Relaxed surfaces of FePd (P2/m)

Miller indices refer to the conventional cell with roughly a = 4.7 Å, b = 8.1 Å, c = 6.5 Å, beta = 90.2°. A slab's termination, or an adsorbate's site, needn't be the most stable one. Unless it was free, the lattice is the bulk crystal's, which may come from another functional.

A (001) slab (18 Fe and 18 Pd atoms, net moment 59.3 μB), relaxed in RPBE:
36
Lattice="4.7871 0 0 0 8.1069 0 0 0 25.3774" pbc="T T F"
Pd 0.866 1.38 7.164
Pd 3.256 2.694 7.24
Pd 3.256 5.413 7.24
Pd 0.866 6.727 7.164
Fe 3.213 0 7.279
Fe 0.89 4.053 7.428
Fe 2.375 1.305 9.342
Fe 2.375 6.802 9.342
Pd 4.781 0 9.352
Fe 0.033 2.753 9.357
Fe 2.462 4.053 9.402
Fe 0.033 5.354 9.357
Pd 3.909 1.371 11.536
Pd 1.527 2.7 11.515
Pd 1.527 5.407 11.515
Pd 3.909 6.736 11.536
Fe 1.524 0 11.581
Fe 3.918 4.053 11.588
Fe 3.177 0 13.796
Pd 0.793 1.371 13.842
Fe 0.783 4.053 13.789
Pd 0.793 6.736 13.842
Pd 3.174 2.7 13.862
Pd 3.174 5.407 13.862
Pd 4.707 0 16.025
Fe 2.326 1.305 16.035
Fe 4.669 2.753 16.02
Fe 2.239 4.053 15.975
Fe 4.669 5.354 16.02
Fe 2.326 6.802 16.035
Fe 3.811 4.053 17.949
Fe 1.488 0 18.099
Pd 1.445 2.694 18.137
Pd 1.445 5.413 18.137
Pd 3.836 1.38 18.214
Pd 3.836 6.727 18.214

A (001) slab with O added as an adsorbate (36 Fe, 1 O and 36 Pd atoms, net moment 118.1 μB), relaxed in RPBE with the first 36 atoms held:
73
Lattice="4.7871 8.1069 0 -4.7871 8.1069 0 0 0 25.3774" pbc="T T F"
Pd -3.921 6.727 5.914
Pd 0.866 6.727 5.914
Pd -3.921 9.487 5.914
Pd 0.866 9.487 5.914
Pd -1.531 2.694 5.99
Pd -1.531 5.413 5.99
Fe -1.574 8.107 6.029
Fe 3.213 8.107 6.029
Pd -1.531 10.801 5.99
Pd -1.531 13.52 5.99
Fe 0.89 4.053 6.178
Fe 0.89 12.16 6.178
Fe 0.033 2.753 8.107
Fe 0.033 5.354 8.107
Fe -2.412 6.802 8.092
Fe 2.375 6.802 8.092
Pd -0.006 8.107 8.102
Pd 4.781 8.107 8.102
Fe -2.412 9.412 8.092
Fe 2.375 9.412 8.092
Fe 0.033 10.86 8.107
Fe 0.033 13.461 8.107
Fe -2.325 4.053 8.152
Fe -2.325 12.16 8.152
Pd 1.527 2.7 10.265
Fe -0.869 4.053 10.338
Pd 1.527 5.407 10.265
Pd -0.878 6.736 10.286
Pd 3.909 6.736 10.286
Fe -3.263 8.107 10.331
Fe 1.524 8.107 10.331
Pd -0.878 9.478 10.286
Pd 3.909 9.478 10.286
Pd 1.527 10.807 10.265
Fe -0.869 12.16 10.338
Pd 1.527 13.514 10.265
Fe 0.784 4.057 12.53
Fe 3.184 8.107 12.541
Fe 0.784 12.157 12.53
Pd 0.802 1.37 12.592
Pd -1.609 5.406 12.611
Pd 3.177 5.408 12.599
Pd 0.791 6.74 12.599
Fe -1.61 8.107 12.568
Pd 0.791 9.474 12.599
Pd -1.609 10.808 12.611
Pd 3.177 10.806 12.599
Pd 0.802 14.844 12.592
Fe -0.104 2.758 14.746
Fe 2.253 4.057 14.712
Fe 2.253 12.157 14.712
Fe -0.104 13.456 14.746
Fe -0.115 5.367 14.763
Fe -2.453 6.793 14.811
Fe 2.345 6.811 14.763
Pd -0.082 8.107 14.804
Pd 4.729 8.107 14.767
Fe -2.453 9.421 14.811
Fe 2.345 9.402 14.763
Fe -0.115 10.846 14.763
Fe -0.947 4.069 16.678
Fe -0.947 12.145 16.678
Pd 1.474 5.426 16.846
Fe 1.548 8.107 16.834
Pd 1.474 10.788 16.846
Pd 1.448 2.724 16.869
Pd 3.855 6.724 16.941
Fe -3.337 8.107 16.949
Pd 3.855 9.49 16.941
Pd 1.448 13.49 16.869
Pd -0.904 6.685 17.056
Pd -0.904 9.529 17.056
O -2.089 8.107 18.2

A (001) slab with O added as an adsorbate (36 Fe, 1 O and 36 Pd atoms, net moment 118.6 μB), relaxed in RPBE with the first 36 atoms held:
73
Lattice="4.7871 8.1069 0 -4.7871 8.1069 0 0 0 25.3774" pbc="T T F"
Pd -3.921 6.727 5.914
Pd 0.866 6.727 5.914
Pd -3.921 9.487 5.914
Pd 0.866 9.487 5.914
Pd -1.531 2.694 5.99
Pd -1.531 5.413 5.99
Fe -1.574 8.107 6.029
Fe 3.213 8.107 6.029
Pd -1.531 10.801 5.99
Pd -1.531 13.52 5.99
Fe 0.89 4.053 6.178
Fe 0.89 12.16 6.178
Fe 0.033 2.753 8.107
Fe 0.033 5.354 8.107
Fe -2.412 6.802 8.092
Fe 2.375 6.802 8.092
Pd -0.006 8.107 8.102
Pd 4.781 8.107 8.102
Fe -2.412 9.412 8.092
Fe 2.375 9.412 8.092
Fe 0.033 10.86 8.107
Fe 0.033 13.461 8.107
Fe -2.325 4.053 8.152
Fe -2.325 12.16 8.152
Pd 1.527 2.7 10.265
Fe -0.869 4.053 10.338
Pd 1.527 5.407 10.265
Pd -0.878 6.736 10.286
Pd 3.909 6.736 10.286
Fe -3.263 8.107 10.331
Fe 1.524 8.107 10.331
Pd -0.878 9.478 10.286
Pd 3.909 9.478 10.286
Pd 1.527 10.807 10.265
Fe -0.869 12.16 10.338
Pd 1.527 13.514 10.265
Fe 0.78 4.056 12.524
Fe 0.782 12.161 12.528
Pd 0.795 1.371 12.59
Pd -1.613 5.408 12.616
Pd 3.185 5.413 12.612
Pd 0.797 6.735 12.589
Fe -1.609 8.106 12.567
Fe 3.187 8.111 12.551
Pd 0.789 9.471 12.595
Pd -1.612 10.813 12.596
Pd 3.17 10.81 12.606
Pd 0.803 14.848 12.601
Fe -0.11 2.753 14.747
Fe 2.25 4.057 14.701
Fe -0.124 10.851 14.746
Fe 2.221 12.176 14.721
Fe -0.12 5.366 14.756
Fe -2.451 6.787 14.83
Fe 2.351 6.833 14.766
Pd -0.073 8.079 14.797
Pd 4.741 8.116 14.791
Fe -2.449 9.424 14.778
Fe 2.331 9.411 14.769
Fe -0.09 13.474 14.77
Fe -0.962 4.08 16.659
Fe -0.959 12.192 16.675
Pd 1.444 5.454 16.831
Pd 1.441 10.821 16.845
Pd 1.44 2.744 16.864
Fe 1.493 8.144 16.865
Pd -0.954 9.542 16.939
Pd 3.83 9.532 16.948
Pd 3.809 6.764 16.96
Fe -3.369 8.218 17.003
Pd 1.434 13.511 16.99
Pd -0.91 6.746 17.091
O -2.719 7.094 18.217

A (001) slab with O added as an adsorbate (36 Fe, 1 O and 36 Pd atoms, net moment 118.6 μB), relaxed in RPBE with the first 36 atoms held:
73
Lattice="4.7871 8.1069 0 -4.7871 8.1069 0 0 0 25.3774" pbc="T T F"
Pd -3.921 6.727 5.914
Pd 0.866 6.727 5.914
Pd -3.921 9.487 5.914
Pd 0.866 9.487 5.914
Pd -1.531 2.694 5.99
Pd -1.531 5.413 5.99
Fe -1.574 8.107 6.029
Fe 3.213 8.107 6.029
Pd -1.531 10.801 5.99
Pd -1.531 13.52 5.99
Fe 0.89 4.053 6.178
Fe 0.89 12.16 6.178
Fe 0.033 2.753 8.107
Fe 0.033 5.354 8.107
Fe -2.412 6.802 8.092
Fe 2.375 6.802 8.092
Pd -0.006 8.107 8.102
Pd 4.781 8.107 8.102
Fe -2.412 9.412 8.092
Fe 2.375 9.412 8.092
Fe 0.033 10.86 8.107
Fe 0.033 13.461 8.107
Fe -2.325 4.053 8.152
Fe -2.325 12.16 8.152
Pd 1.527 2.7 10.265
Fe -0.869 4.053 10.338
Pd 1.527 5.407 10.265
Pd -0.878 6.736 10.286
Pd 3.909 6.736 10.286
Fe -3.263 8.107 10.331
Fe 1.524 8.107 10.331
Pd -0.878 9.478 10.286
Pd 3.909 9.478 10.286
Pd 1.527 10.807 10.265
Fe -0.869 12.16 10.338
Pd 1.527 13.514 10.265
Fe 0.782 4.056 12.531
Fe 3.174 8.107 12.542
Fe 0.782 12.158 12.531
Pd 0.799 1.369 12.582
Pd -1.612 5.405 12.611
Pd 3.174 5.409 12.6
Pd 0.788 6.738 12.608
Fe -1.597 8.107 12.579
Pd 0.788 9.476 12.608
Pd -1.612 10.809 12.611
Pd 3.174 10.805 12.6
Pd 0.799 14.845 12.582
Fe -0.112 2.758 14.746
Fe 2.239 4.075 14.712
Pd 4.71 8.107 14.749
Fe 2.239 12.139 14.712
Fe -0.112 13.456 14.746
Fe -0.136 5.365 14.777
Fe -2.452 6.799 14.789
Fe 2.335 6.802 14.776
Pd -0.064 8.107 14.826
Fe -2.452 9.415 14.789
Fe 2.335 9.411 14.776
Fe -0.136 10.849 14.777
Fe -0.985 4.062 16.69
Fe -0.985 12.152 16.69
Pd 1.443 2.71 16.845
Fe -3.337 8.107 16.829
Pd 1.443 13.504 16.845
Pd 1.456 5.414 16.868
Pd 3.855 6.726 16.946
Pd 3.855 9.488 16.946
Pd 1.456 10.8 16.868
Fe 1.574 8.107 17.049
Pd -1.006 6.696 17.08
Pd -1.006 9.518 17.08
O 0.204 8.107 18.195

A (001) slab (36 Fe and 36 Pd atoms, net moment 118.4 μB), relaxed in RPBE with the first 36 atoms held:
72
Lattice="4.7871 8.1069 0 -4.7871 8.1069 0 0 0 25.3774" pbc="T T F"
Pd -3.921 6.727 5.914
Pd 0.866 6.727 5.914
Pd -3.921 9.487 5.914
Pd 0.866 9.487 5.914
Pd -1.531 2.694 5.99
Pd -1.531 5.413 5.99
Fe -1.574 8.107 6.029
Fe 3.213 8.107 6.029
Pd -1.531 10.801 5.99
Pd -1.531 13.52 5.99
Fe 0.89 4.053 6.178
Fe 0.89 12.16 6.178
Fe 0.033 2.753 8.107
Fe 0.033 5.354 8.107
Fe -2.412 6.802 8.092
Fe 2.375 6.802 8.092
Pd -0.006 8.107 8.102
Pd 4.781 8.107 8.102
Fe -2.412 9.412 8.092
Fe 2.375 9.412 8.092
Fe 0.033 10.86 8.107
Fe 0.033 13.461 8.107
Fe -2.325 4.053 8.152
Fe -2.325 12.16 8.152
Pd 1.527 2.7 10.265
Fe -0.869 4.053 10.338
Pd 1.527 5.407 10.265
Pd -0.878 6.736 10.286
Pd 3.909 6.736 10.286
Fe -3.263 8.107 10.331
Fe 1.524 8.107 10.331
Pd -0.878 9.478 10.286
Pd 3.909 9.478 10.286
Pd 1.527 10.807 10.265
Fe -0.869 12.16 10.338
Pd 1.527 13.514 10.265
Fe 0.781 4.053 12.536
Fe -1.613 8.107 12.543
Fe 3.174 8.107 12.542
Fe 0.781 12.161 12.536
Pd 0.792 1.371 12.589
Pd -1.613 5.406 12.609
Pd 3.174 5.406 12.612
Pd 0.793 6.735 12.587
Pd 0.793 9.478 12.587
Pd -1.613 10.808 12.609
Pd 3.174 10.808 12.612
Pd 0.792 14.843 12.589
Fe 2.24 4.051 14.725
Fe 2.24 12.163 14.725
Fe -0.116 2.753 14.767
Fe -0.114 5.35 14.763
Fe -2.464 6.805 14.78
Fe 2.323 6.801 14.783
Pd -0.08 8.107 14.766
Pd 4.703 8.107 14.772
Fe -2.464 9.409 14.78
Fe 2.323 9.413 14.783
Fe -0.114 10.864 14.763
Fe -0.116 13.46 14.767
Fe -0.973 4.053 16.698
Fe -0.973 12.161 16.698
Fe -3.302 8.107 16.847
Fe 1.485 8.107 16.844
Pd 1.447 2.689 16.889
Pd 1.445 5.412 16.888
Pd -0.952 6.729 16.949
Pd -0.952 9.485 16.949
Pd 1.445 10.802 16.888
Pd 1.447 13.524 16.889
Pd 3.834 6.727 16.96
Pd 3.834 9.487 16.96
